Relaxed structures from a DFT study of interstitial H in amorphous Ga2O3

They can include metastable forms and reference structures, such as a clean host or a free molecule. Learned potentials proposed many of the starting structures, and made any amorphous part.

A periodic cell (72 Ga, 1 H and 108 O atoms, charge -1), relaxed in HSE06:
181
Lattice="12.9577 0 0 0 12.9577 0 0 0 12.9577" pbc="T T T"
O 3.604 0.434 0.035
O 11.698 12.244 0.188
O 1.611 5.326 0.335
O 8.035 7.123 0.278
O 10.395 8.957 0.345
Ga 8.076 11.777 0.391
O 10.591 3.001 0.51
O 4.933 10.911 0.611
Ga 0.52 11.97 0.633
Ga 3.967 2.093 0.687
O 0.115 7.734 0.709
O 2.902 8.141 0.697
O 9.182 0.399 0.754
O 2.389 2.975 0.776
O 8.082 3.239 0.802
Ga 6.329 3.712 0.854
Ga 9.498 4.505 0.888
O 5.746 8.242 0.947
O 11.511 5.362 1.065
Ga 1.402 8.712 1.57
O 0.991 10.427 1.579
O 6.259 5.384 1.664
O 9.185 11.067 1.81
Ga 10.597 12.521 1.841
O 6.892 12.317 1.852
O 5.315 2.427 1.985
Ga 11.521 2.976 2.05
Ga 1.685 4.318 1.951
Ga 4.285 8.323 1.96
Ga 12.379 6.626 2.055
Ga 8.141 6.909 2.083
Ga 10.347 9.594 2.157
O 0.88 12.773 2.255
O 11.6 1.151 2.444
O 9.181 5.391 2.443
Ga 5.44 11.262 2.368
O 0.338 3.108 2.489
O 11.567 10.973 2.604
O 9.073 8.374 2.78
O 0.888 5.907 2.89
O 11.745 8.096 2.982
O 4.166 6.885 3.079
O 4.431 9.81 3.054
O 4.582 12.763 3.089
Ga 0.56 1.363 3.167
Ga 5.725 1.262 3.308
O 2.981 4.465 3.262
Ga 5.706 5.901 3.337
O 2.002 8.418 3.344
Ga 0.378 11.165 3.254
Ga 8.124 12.214 3.255
O 10.595 3.248 3.644
O 9.786 12.851 3.625
O 7.214 6.904 3.68
Ga 2.428 6.483 3.769
O 2.294 1.509 3.967
O 7.039 10.923 4.013
O 7.34 0.89 4.066
O 2.131 11.346 4.101
Ga 9.503 4.645 4.213
Ga 2.991 9.724 4.246
Ga 10.852 1.268 4.276
Ga 3.157 12.852 4.259
Ga 3.288 3.055 4.388
Ga 8.851 7.797 4.544
O 7.938 3.76 4.64
Ga 11.806 8.681 4.691
O 12.636 0.772 4.753
O 4.845 2.064 4.793
O 5.289 4.947 4.839
O 12.912 10.154 4.817
O 9.928 6.32 4.967
O 10.079 9.283 5.061
Ga 8.194 2.003 5.263
O 2.653 6.682 5.559
Ga 7.436 10.295 5.622
O 9.889 1.663 5.824
O 2.831 3.866 5.946
Ga 6.523 4.068 5.914
O 7.763 8.424 5.869
O 3.627 9.667 5.944
O 4.052 12.676 5.867
Ga 3.97 5.496 6.128
O 12.729 2.928 6.34
O 11.835 7.852 6.328
Ga 5.414 1.063 6.422
Ga 0.357 1.116 6.496
O 6.862 2.305 6.524
O 10.196 4.359 6.535
Ga 11.029 6.076 6.585
Ga 0.425 10.577 6.569
Ga 4.693 11.133 6.707
O 8.753 11.058 6.659
O 4.801 7.126 6.822
O 6.056 9.939 6.794
Ga 10.191 9.853 6.821
O 12.868 5.73 6.928
Ga 6.312 8.088 6.933
O 1.118 12.223 6.86
O 6.394 12.503 6.897
O 1.33 9.038 7.029
Ga 3.179 8.202 7.116
Ga 10.947 2.674 7.223
O 7.319 5.128 7.178
O 2.032 1.563 7.32
O 4.851 4.294 7.346
O 11.643 10.908 7.315
Ga 0.551 4.122 7.483
Ga 0.435 7.448 7.451
Ga 3.296 3.014 7.572
O 11.85 0.965 7.671
Ga 7.881 12.166 7.914
O 4.529 1.612 8.002
Ga 2.472 12.856 8.009
Ga 8.985 4.725 8.052
O 2.184 6.967 8.21
O 9.821 8.894 8.33
O 3.8 11.566 8.258
O 10.294 6.145 8.396
Ga 11.231 12.398 8.41
O 9.465 2.888 8.48
O 2.128 4.21 8.454
O 12.129 3.652 8.732
Ga 6.106 4.789 8.7
O 6.918 7.972 8.685
O 9.447 12.878 8.692
O 4.16 8.806 8.821
H 11.705 4.432 9.101
O 12.566 7.912 9.084
Ga 8.259 9.111 9.288
O 7.548 10.832 9.293
O 7.211 0.654 9.51
O 7.842 5.076 9.52
Ga 2.745 5.742 9.507
Ga 10.727 7.57 9.55
Ga 5.5 1.562 9.649
O 4.799 5.955 9.585
Ga 8.968 1.634 9.726
Ga 5.362 7.72 9.704
Ga 3.653 10.369 9.654
O 1.799 12.72 9.708
O 1.834 10.02 9.814
O 5.573 3.4 9.891
O 11.898 11.857 10.092
Ga 0.958 8.432 10.256
Ga 0.706 11.35 10.524
O 4.395 0.496 10.639
Ga 12.631 2.19 10.64
Ga 7.717 12.074 10.645
O 9.204 8.323 10.672
O 2.981 4.563 10.946
O 2.069 7.093 10.873
O 4.703 10.654 11.116
O 10.09 1.117 11.159
O 1.627 2.149 11.211
O 8.229 2.648 11.181
Ga 8.151 4.47 11.184
Ga 2.544 0.595 11.274
O 11.521 6.977 11.309
Ga 4.831 4.502 11.353
O 5.96 8.064 11.371
O 12.945 9.536 11.435
O 12.819 4.089 11.529
Ga 10.811 12.436 11.537
O 9.208 11.541 11.592
O 6.632 5.061 12.007
Ga 1.687 3.792 12.081
O 9.688 5.046 12.055
Ga 11.586 5.277 12.122
O 1.42 12.123 12.054
O 6.748 12.547 12.101
Ga 4.901 12.278 12.177
Ga 11.901 8.435 12.412
Ga 8.753 8.649 12.438
O 4.418 6.017 12.526
Ga 5.707 9.58 12.487
O 5.063 3.113 12.577
Ga 2.708 6.604 12.561
Ga 9.174 1.93 12.704
O 7.523 9.991 12.668
Ga 6.137 6.705 12.839

A periodic cell (72 Ga, 1 H and 108 O atoms, charge -1), relaxed in r2SCAN:
181
Lattice="12.9577 0 0 0 12.9577 0 0 0 12.9577" pbc="T T T"
O 3.522 0.44 0.012
Ga 9.129 2.096 0.169
O 1.549 5.274 0.332
O 8.036 7.202 0.277
O 10.404 9.005 0.342
O 11.702 12.417 0.277
Ga 8.107 11.906 0.372
O 2.885 8.119 0.637
O 4.912 10.903 0.552
Ga 3.921 2.092 0.682
O 0.108 7.718 0.732
Ga 0.511 11.989 0.694
O 2.299 2.903 0.75
O 8.017 3.449 0.801
O 10.538 3.102 0.888
Ga 6.229 3.797 0.898
O 11.345 5.654 0.921
O 5.793 8.29 0.914
O 9.158 0.529 1.012
Ga 9.588 4.756 0.981
Ga 1.395 8.72 1.529
O 6.147 5.477 1.638
O 1.058 10.455 1.613
O 9.252 11.129 1.736
O 6.897 12.225 1.825
Ga 4.285 8.3 1.876
O 5.239 2.471 1.994
Ga 1.596 4.263 1.965
Ga 10.624 12.554 1.973
Ga 12.318 6.626 2.104
Ga 8.027 7.196 2.118
Ga 10.399 9.625 2.172
Ga 5.415 11.217 2.329
O 0.803 12.807 2.298
O 9.01 5.664 2.433
O 0.294 3.019 2.525
Ga 11.387 2.97 2.51
O 11.637 10.99 2.608
O 11.384 1.146 2.876
O 0.829 5.86 2.887
O 8.991 8.612 2.862
O 4.106 6.91 3.046
O 11.67 8.131 2.973
O 4.389 9.781 2.987
O 4.562 12.748 2.975
Ga 5.739 1.204 3.195
O 2.973 4.461 3.19
Ga 0.584 1.362 3.282
Ga 5.682 5.986 3.348
O 1.912 8.377 3.319
Ga 0.423 11.181 3.324
Ga 8.124 12.124 3.252
O 7.457 0.983 3.744
O 10.98 4.269 3.653
Ga 2.39 6.445 3.741
O 7.063 7.141 3.692
O 2.389 1.524 3.882
O 9.795 12.375 3.937
O 6.928 11.009 4.096
O 2.182 11.354 4.097
Ga 9.423 4.985 4.191
Ga 2.939 9.676 4.154
Ga 3.208 12.868 4.235
Ga 3.401 3.057 4.302
O 7.879 3.978 4.474
Ga 8.797 8.066 4.649
O 4.914 1.977 4.721
Ga 11.896 8.61 4.717
Ga 10.951 0.517 4.81
O 5.268 4.95 4.801
O 12.888 0.587 4.851
Ga 8.149 2.181 4.921
O 0.04 10.097 4.869
O 9.905 2.022 5.243
O 9.709 6.538 5.151
O 10.244 9.287 5.198
O 2.637 6.643 5.544
Ga 7.306 10.761 5.841
O 4.175 12.606 5.802
O 2.904 3.823 5.863
Ga 6.562 4.167 5.889
O 7.725 8.778 5.917
O 3.553 9.543 5.86
Ga 3.966 5.465 6.122
O 12.18 7.421 6.07
Ga 5.546 1.049 6.336
O 6.962 2.379 6.354
O 10.083 4.409 6.474
Ga 11.027 6.025 6.627
Ga 4.419 10.989 6.625
O 6.774 12.634 6.644
O 11.212 0.51 6.738
Ga 0.27 0.984 6.707
Ga 0.492 10.444 6.665
Ga 10.731 2.637 6.821
O 12.583 2.796 6.756
O 4.849 7.145 6.77
O 8.851 11.23 6.794
Ga 6.29 8.245 6.905
Ga 10.191 9.978 6.884
O 5.948 10.105 6.945
O 1.194 12.088 6.931
Ga 3.159 8.083 7.082
O 1.357 8.884 7.113
O 7.321 5.161 7.23
O 2.069 1.481 7.28
O 4.864 4.274 7.333
Ga 3.269 2.96 7.476
O 12.688 5.472 7.501
Ga 0.496 7.195 7.494
O 11.751 10.809 7.451
O 4.589 1.568 7.878
Ga 7.997 12.415 8.027
Ga 2.518 12.82 8.032
Ga 9.007 4.75 8.072
Ga 0.264 3.848 8.205
O 2.253 6.786 8.173
O 9.827 8.92 8.322
O 3.808 11.529 8.265
O 10.166 6.227 8.368
Ga 11.354 12.436 8.381
O 9.763 2.92 8.457
O 2.16 4.074 8.49
O 12.707 0.782 8.672
Ga 6.113 4.69 8.706
O 6.922 8.029 8.663
O 4.135 8.724 8.812
O 9.604 0.076 8.916
O 12.564 7.93 9.025
H 0.497 0.381 9.202
Ga 8.262 9.182 9.277
O 7.689 10.944 9.346
O 7.091 0.603 9.399
Ga 2.755 5.591 9.507
Ga 10.722 7.61 9.503
Ga 5.433 1.503 9.572
O 7.869 4.749 9.558
O 4.825 5.877 9.617
Ga 3.675 10.296 9.642
Ga 5.382 7.664 9.676
O 1.762 12.646 9.727
Ga 9.59 1.741 9.842
O 1.864 9.944 9.839
O 5.544 3.322 9.906
Ga 0.958 8.344 10.228
O 11.885 11.709 10.19
Ga 12.647 2.592 10.255
O 4.267 0.519 10.601
Ga 0.675 11.173 10.611
O 9.213 8.371 10.657
Ga 7.651 12.246 10.658
O 2.025 6.967 10.841
O 11.152 1.485 10.89
O 2.941 4.435 10.996
O 4.766 10.677 11.048
O 1.297 2.046 11.209
O 11.507 7.012 11.243
Ga 2.427 0.581 11.29
O 8.62 2.411 11.31
Ga 8.155 4.273 11.275
Ga 4.817 4.477 11.335
O 5.986 8.064 11.345
O 0.056 9.453 11.478
Ga 11.011 12.648 11.539
O 12.719 4.061 11.579
O 9.222 12.205 11.648
O 6.633 5.031 11.974
O 9.673 4.974 12.043
Ga 11.526 5.336 12.043
Ga 1.596 3.717 12.109
O 1.369 12.085 12.08
Ga 4.843 12.296 12.144
O 6.675 12.667 12.131
Ga 11.894 8.394 12.434
Ga 8.77 8.692 12.409
Ga 5.77 9.624 12.42
O 4.409 6.023 12.474
O 7.606 10.129 12.507
O 5.037 3.11 12.587
Ga 2.67 6.54 12.553
Ga 6.147 6.706 12.811

A periodic cell (72 Ga, 1 H and 108 O atoms, charge -1), relaxed in HSE06:
181
Lattice="12.9577 0 0 0 12.9577 0 0 0 12.9577" pbc="T T T"
Ga 9.122 2.095 0.176
O 1.569 5.275 0.334
O 8.027 7.221 0.285
O 10.402 9.002 0.344
O 11.695 12.419 0.284
Ga 8.106 11.904 0.374
O 4.898 10.908 0.523
O 2.881 8.112 0.634
Ga 3.928 2.097 0.667
O 2.31 2.908 0.744
O 0.101 7.724 0.739
Ga 0.498 11.99 0.703
O 8.015 3.454 0.785
O 10.528 3.096 0.899
Ga 6.23 3.802 0.893
O 11.356 5.646 0.928
O 5.775 8.296 0.893
O 9.15 0.528 1.016
Ga 9.596 4.749 0.983
Ga 1.399 8.718 1.524
O 6.142 5.474 1.636
O 1.04 10.447 1.608
O 9.252 11.131 1.737
O 6.893 12.198 1.824
Ga 4.282 8.294 1.868
O 5.251 2.456 1.97
Ga 1.605 4.258 1.964
Ga 10.618 12.557 1.983
Ga 12.327 6.625 2.106
Ga 8.045 7.2 2.121
Ga 10.395 9.628 2.171
Ga 5.387 11.226 2.289
O 0.791 12.793 2.312
O 9.012 5.66 2.425
O 0.303 3.011 2.52
Ga 11.399 2.969 2.506
O 11.63 10.985 2.614
O 11.392 1.15 2.874
O 0.842 5.859 2.88
O 9.008 8.605 2.875
O 4.11 6.903 3.035
O 11.676 8.117 2.985
O 4.392 9.783 2.967
O 4.557 12.748 2.966
Ga 5.73 1.205 3.19
O 2.97 4.447 3.197
Ga 0.576 1.353 3.284
Ga 5.69 5.991 3.343
O 1.931 8.377 3.306
Ga 0.42 11.16 3.32
Ga 8.118 12.123 3.251
O 10.975 4.259 3.646
O 7.449 0.989 3.727
Ga 2.4 6.439 3.736
O 7.068 7.144 3.678
O 2.38 1.508 3.887
O 9.795 12.402 3.918
Ga 2.951 9.674 4.143
O 6.949 11.019 4.115
O 2.184 11.344 4.087
Ga 9.43 4.991 4.182
Ga 3.209 12.859 4.231
Ga 3.382 3.041 4.307
O 7.895 3.983 4.477
O 4.899 1.965 4.708
Ga 8.796 8.065 4.661
Ga 11.891 8.596 4.726
Ga 10.948 0.529 4.813
O 5.291 4.965 4.806
O 12.874 0.613 4.861
Ga 8.148 2.182 4.902
O 0.035 10.085 4.87
O 9.706 6.534 5.152
O 10.247 9.272 5.222
O 9.895 2.02 5.256
O 2.655 6.633 5.534
O 4.186 12.597 5.788
O 2.921 3.816 5.867
Ga 6.577 4.17 5.887
O 7.714 8.781 5.914
O 3.545 9.541 5.854
Ga 7.308 10.772 5.852
Ga 3.983 5.462 6.117
O 12.183 7.405 6.074
Ga 5.547 1.046 6.328
O 6.952 2.377 6.32
O 10.091 4.411 6.49
Ga 11.03 6.02 6.64
Ga 4.406 10.987 6.622
O 11.207 0.514 6.74
Ga 0.264 0.99 6.711
Ga 0.482 10.439 6.662
O 6.782 12.643 6.655
Ga 10.729 2.638 6.826
O 12.578 2.796 6.773
O 4.85 7.157 6.766
O 8.848 11.226 6.811
Ga 6.282 8.263 6.909
Ga 10.186 9.976 6.897
O 5.94 10.117 6.937
O 1.18 12.083 6.923
Ga 3.154 8.074 7.071
O 1.35 8.883 7.117
O 7.329 5.135 7.244
O 2.07 1.471 7.291
O 4.866 4.284 7.335
Ga 3.269 2.957 7.478
O 12.686 5.473 7.522
Ga 0.491 7.195 7.506
O 11.744 10.811 7.454
O 4.602 1.584 7.866
Ga 7.995 12.417 8.037
Ga 2.483 12.805 8.042
Ga 9.014 4.746 8.085
Ga 0.267 3.848 8.212
O 2.252 6.783 8.166
O 9.827 8.921 8.334
O 3.777 11.52 8.255
O 10.165 6.23 8.374
Ga 11.348 12.437 8.38
O 9.773 2.921 8.464
O 2.164 4.072 8.492
O 12.706 0.767 8.665
Ga 6.116 4.684 8.707
O 6.916 8.049 8.662
O 4.13 8.72 8.811
O 9.603 0.083 8.923
O 12.565 7.926 9.038
H 0.482 0.375 9.204
Ga 8.263 9.186 9.283
O 7.085 0.599 9.405
O 7.702 10.949 9.357
Ga 2.761 5.592 9.498
Ga 10.719 7.61 9.508
Ga 5.431 1.504 9.562
O 7.874 4.737 9.565
O 4.83 5.88 9.611
Ga 3.67 10.29 9.635
Ga 5.382 7.667 9.672
O 1.75 12.642 9.74
Ga 9.609 1.746 9.848
O 5.542 3.321 9.905
O 1.864 9.945 9.866
Ga 0.956 8.348 10.237
O 11.887 11.714 10.198
Ga 12.654 2.601 10.275
O 4.261 0.521 10.586
Ga 0.672 11.174 10.628
O 9.213 8.378 10.661
Ga 7.658 12.254 10.662
O 2.025 6.971 10.837
O 11.166 1.481 10.891
O 2.944 4.45 10.993
O 4.767 10.678 11.031
O 1.307 2.055 11.214
Ga 2.422 0.583 11.292
O 8.641 2.416 11.314
Ga 8.16 4.275 11.284
Ga 4.822 4.485 11.33
O 11.501 7.013 11.251
O 5.987 8.068 11.336
O 0.045 9.449 11.48
Ga 11.012 12.648 11.545
O 12.724 4.069 11.588
O 9.222 12.217 11.653
O 6.638 5.038 11.97
Ga 1.606 3.726 12.108
O 9.678 4.975 12.053
Ga 11.527 5.34 12.051
O 1.355 12.097 12.091
Ga 4.844 12.298 12.116
O 6.673 12.66 12.128
Ga 11.89 8.393 12.44
Ga 8.768 8.698 12.409
Ga 5.77 9.627 12.406
O 4.416 6.031 12.459
Ga 2.678 6.539 12.54
O 7.605 10.132 12.506
O 5.036 3.128 12.586
Ga 6.149 6.713 12.804
O 3.533 0.45 12.947

A periodic cell (72 Ga and 108 O atoms), relaxed in r2SCAN:
180
Lattice="12.9577 0 0 0 12.9577 0 0 0 12.9577" pbc="T T T"
O 3.553 0.404 0.069
Ga 9.163 2.071 0.105
O 1.435 5.218 0.203
O 8.009 7.162 0.231
O 10.386 8.963 0.328
O 11.694 12.33 0.311
Ga 8.099 11.87 0.385
O 4.929 10.879 0.597
Ga 3.954 2.087 0.663
O 2.357 2.946 0.686
O 8.055 3.449 0.733
O 0.083 7.698 0.73
O 2.836 8.059 0.686
Ga 0.495 11.898 0.737
O 10.57 3.072 0.839
O 11.419 5.561 0.794
Ga 6.263 3.768 0.851
Ga 9.633 4.738 0.884
O 5.758 8.242 0.924
O 9.184 0.51 0.967
O 6.149 5.444 1.605
Ga 1.349 8.662 1.602
O 1.057 10.403 1.699
O 9.239 11.127 1.761
O 6.898 12.236 1.829
Ga 1.597 4.24 1.897
Ga 4.258 8.305 1.895
O 5.264 2.482 1.972
Ga 10.617 12.546 1.994
Ga 12.28 6.565 2.059
Ga 8.034 7.157 2.069
Ga 10.375 9.618 2.144
O 9.085 5.662 2.345
O 0.808 12.769 2.312
Ga 5.43 11.222 2.378
O 0.319 2.99 2.482
Ga 11.412 2.979 2.465
O 11.617 10.966 2.636
O 0.852 5.848 2.794
O 8.968 8.589 2.811
O 11.41 1.16 2.874
O 4.103 6.887 3.047
O 11.664 8.079 2.973
O 4.368 9.78 3.011
O 4.563 12.77 2.996
Ga 5.699 1.259 3.235
O 2.933 4.429 3.203
Ga 0.548 1.328 3.271
Ga 5.677 5.963 3.307
Ga 8.11 12.152 3.26
O 1.906 8.342 3.385
Ga 0.409 11.188 3.371
O 11.046 4.312 3.598
Ga 2.389 6.404 3.722
O 7.095 7.069 3.662
O 7.421 1.002 3.77
O 2.348 1.497 3.901
O 9.784 12.451 3.934
Ga 9.462 5.007 4.104
O 6.905 11.029 4.093
Ga 2.933 9.659 4.198
O 2.167 11.34 4.181
Ga 3.197 12.852 4.242
Ga 3.285 3.045 4.346
O 7.934 3.978 4.414
Ga 8.748 8.095 4.606
Ga 11.794 8.695 4.685
Ga 10.98 0.546 4.826
O 4.852 2.063 4.756
O 5.261 4.966 4.809
O 12.901 0.537 4.861
Ga 8.202 2.177 4.914
O 12.934 10.147 4.902
O 9.713 6.565 5.084
O 10.136 9.394 5.126
O 9.951 2.052 5.275
O 2.591 6.528 5.532
Ga 6.631 4.186 5.799
Ga 7.297 10.795 5.842
O 4.208 12.637 5.789
O 2.621 3.762 5.933
O 7.664 8.791 5.872
O 3.589 9.552 5.895
Ga 4.049 5.598 6.139
O 11.939 7.759 6.247
Ga 5.562 1.071 6.333
O 6.972 2.412 6.31
O 12.696 2.866 6.536
O 10.117 4.439 6.463
Ga 10.979 6.128 6.545
Ga 4.418 11.039 6.646
O 6.8 12.675 6.644
Ga 0.298 1.042 6.743
Ga 0.403 10.52 6.69
O 11.299 0.628 6.787
Ga 10.83 2.698 6.849
O 4.822 7.215 6.798
O 8.842 11.243 6.791
Ga 0.967 4.182 6.9
Ga 6.276 8.309 6.926
Ga 10.196 10.001 6.872
O 12.835 5.611 6.975
O 5.954 10.164 6.984
O 1.36 8.989 7.104
O 1.051 12.173 7.082
O 7.303 5.149 7.199
Ga 3.165 8.2 7.214
O 4.757 4.298 7.306
O 2.104 1.489 7.353
Ga 0.458 7.354 7.417
O 11.694 10.91 7.486
Ga 3.347 2.942 7.575
O 4.654 1.589 7.9
Ga 8.02 12.424 8.031
Ga 9.041 4.752 8.063
O 2.212 6.842 8.156
Ga 2.419 12.831 8.164
O 10.251 6.197 8.345
O 9.814 8.893 8.278
O 3.743 11.543 8.266
O 2.085 4.104 8.418
O 9.886 2.975 8.506
Ga 11.444 12.607 8.466
Ga 6.101 4.696 8.663
O 6.912 8.038 8.667
O 12.543 1.228 8.826
O 4.135 8.77 8.846
O 9.621 0.107 8.925
O 12.572 7.888 9.015
Ga 8.277 9.183 9.26
O 7.695 10.937 9.33
O 7.111 0.586 9.415
O 7.866 4.754 9.514
Ga 2.701 5.609 9.477
Ga 10.725 7.606 9.481
Ga 5.47 1.488 9.609
O 4.807 5.885 9.571
Ga 5.375 7.663 9.681
Ga 3.647 10.347 9.683
Ga 9.59 1.749 9.843
O 5.538 3.33 9.856
O 1.854 9.908 9.868
O 1.823 12.566 9.852
Ga 0.934 8.324 10.241
O 11.925 11.785 10.196
Ga 12.658 2.091 10.436
O 9.229 8.362 10.636
Ga 0.686 11.175 10.631
O 4.312 0.522 10.652
Ga 7.642 12.207 10.662
O 2.006 6.934 10.832
O 2.943 4.355 10.877
O 11.019 1.407 11.104
O 4.76 10.677 11.082
O 12.711 3.918 11.197
Ga 8.134 4.263 11.234
O 11.527 6.947 11.201
O 1.328 1.931 11.312
O 8.567 2.398 11.267
Ga 4.804 4.45 11.301
Ga 2.478 0.475 11.379
O 5.936 8.039 11.36
O 12.941 9.429 11.447
Ga 10.953 12.526 11.601
O 9.198 12.049 11.659
O 9.705 4.917 11.946
O 6.612 5.026 11.93
Ga 11.569 5.215 11.889
Ga 1.602 3.684 12
O 6.698 12.652 12.146
O 1.391 11.991 12.157
Ga 4.881 12.274 12.195
Ga 11.868 8.328 12.416
Ga 8.752 8.662 12.388
O 5.074 3.068 12.537
O 4.352 5.962 12.464
Ga 5.753 9.592 12.45
O 7.58 10.083 12.533
Ga 2.623 6.522 12.556
Ga 6.101 6.672 12.804
